Relaxed surfaces of GdIrSn (P-62m)

Miller indices refer to the conventional cell with roughly a = 7.5 Å, c = 4.0 Å. A slab's termination, or an adsorbate's site, needn't be the most stable one. Unless it was free, the lattice is the bulk crystal's, which may come from another functional.

A (0001) slab (6 Gd, 6 Ir and 6 Sn atoms, net moment 43.3 μB), relaxed in RPBE with the first 9 atoms held:
18
Lattice="7.4726 0 0 -3.7363 6.4715 0 0 0 21.6466" pbc="T T F"
Ir 0 0 9.786
Gd 4.419 0 9.786
Gd 1.527 2.644 9.786
Gd -2.21 3.827 9.786
Sn 1.897 0 11.861
Sn -0.949 1.643 11.861
Ir 3.736 2.157 11.861
Ir 0 4.314 11.861
Sn 2.788 4.829 11.861
Sn 2.001 0 7.628
Sn -1 1.733 7.628
Sn 2.736 4.739 7.628
Ir 3.736 2.157 7.916
Ir 0 4.314 7.916
Gd 4.491 0 13.706
Gd 1.491 2.582 13.706
Gd -2.246 3.89 13.706
Ir 0 0 13.808

A (0001) slab (6 Gd, 6 Ir and 6 Sn atoms, net moment 43 μB), relaxed in RPBE with the first 9 atoms held:
18
Lattice="7.4726 0 0 -3.7363 6.4715 0 0 0 21.6466" pbc="T T F"
Sn 2.001 0 6.378
Sn -1 1.733 6.378
Sn 2.736 4.739 6.378
Ir 3.736 2.157 6.666
Ir 0 4.314 6.666
Ir 0 0 8.536
Gd 4.419 0 8.536
Gd 1.527 2.644 8.536
Gd -2.21 3.827 8.536
Sn 1.949 0 10.576
Sn -0.974 1.688 10.576
Sn 2.762 4.784 10.576
Ir 3.736 2.157 10.827
Ir 0 4.314 10.827
Ir 0 0 12.49
Gd 4.539 0 12.546
Gd 1.467 2.541 12.546
Gd -2.27 3.931 12.546

A (0001) slab (6 Gd, 6 Ir and 6 Sn atoms, net moment 43.4 μB), relaxed in RPBE with the first 9 atoms held:
18
Lattice="7.4726 0 0 -3.7363 6.4715 0 0 0 21.6466" pbc="T T F"
Ir 0 0 6.589
Gd 4.491 0 6.691
Gd 1.491 2.582 6.691
Gd -2.246 3.89 6.691
Sn 1.897 0 8.536
Sn -0.949 1.643 8.536
Ir 3.736 2.157 8.536
Ir 0 4.314 8.536
Sn 2.788 4.829 8.536
Gd 4.463 0 10.615
Gd 1.505 2.607 10.615
Gd -2.231 3.865 10.615
Ir 0 0 10.667
Ir 3.736 2.157 12.484
Ir 0 4.314 12.484
Sn 2.028 0 12.777
Sn -1.014 1.756 12.777
Sn 2.722 4.715 12.777

A (0001) slab with C added as an adsorbate (1 C, 6 Gd, 6 Ir and 6 Sn atoms, net moment 42.5 μB), relaxed in RPBE with the first 9 atoms held:
19
Lattice="7.4726 0 0 -3.7363 6.4715 0 0 0 21.6466" pbc="T T F"
Sn 2.001 0 6.378
Sn -1 1.733 6.378
Sn 2.736 4.739 6.378
Ir 3.736 2.157 6.666
Ir 0 4.314 6.666
Ir 0 0 8.536
Gd 4.419 0 8.536
Gd 1.527 2.644 8.536
Gd -2.21 3.827 8.536
Sn 1.936 0 10.53
Sn 6.486 1.612 10.645
Sn 2.749 4.859 10.645
Ir 3.73 2.223 10.801
Ir -0.007 4.248 10.801
Gd 4.318 0 12.607
Gd 1.573 2.558 12.579
Gd -2.163 3.913 12.579
Ir 0.116 0 12.681
C 1.824 0 13.41

A (0001) slab with C added as an adsorbate (1 C, 6 Gd, 6 Ir and 6 Sn atoms, net moment 42.4 μB), relaxed in RPBE with the first 9 atoms held:
19
Lattice="7.4726 0 0 -3.7363 6.4715 0 0 0 21.6466" pbc="T T F"
Sn 2.001 0 6.378
Sn -1 1.733 6.378
Sn 2.736 4.739 6.378
Ir 3.736 2.157 6.666
Ir 0 4.314 6.666
Ir 0 0 8.536
Gd 4.419 0 8.536
Gd 1.527 2.644 8.536
Gd -2.21 3.827 8.536
Sn 2.752 4.76 10.542
Sn 1.948 0.023 10.575
Sn -0.953 1.701 10.568
Ir 3.767 2.142 10.816
Ir -0.024 4.335 10.805
Gd -2.253 3.908 12.504
Gd 0.782 6.467 12.5
Ir 0.018 0.058 12.575
Gd 1.553 2.698 12.595
C 0.448 1.005 14.015

A (0001) slab with C added as an adsorbate (1 C, 6 Gd, 6 Ir and 6 Sn atoms, net moment 42.6 μB), relaxed in RPBE with the first 9 atoms held:
19
Lattice="7.4726 0 0 -3.7363 6.4715 0 0 0 21.6466" pbc="T T F"
Sn 2.001 0 6.378
Sn -1 1.733 6.378
Sn 2.736 4.739 6.378
Ir 3.736 2.157 6.666
Ir 0 4.314 6.666
Ir 0 0 8.536
Gd 4.419 0 8.536
Gd 1.527 2.644 8.536
Gd -2.21 3.827 8.536
Sn 1.999 0 10.533
Sn -0.999 1.731 10.533
Sn 2.737 4.74 10.533
Ir 3.736 2.157 10.822
Ir 0 4.314 10.822
Ir 0 0 12.463
Gd 4.512 0 12.507
Gd 1.48 2.564 12.507
Gd -2.256 3.907 12.507
C 0 0 14.212
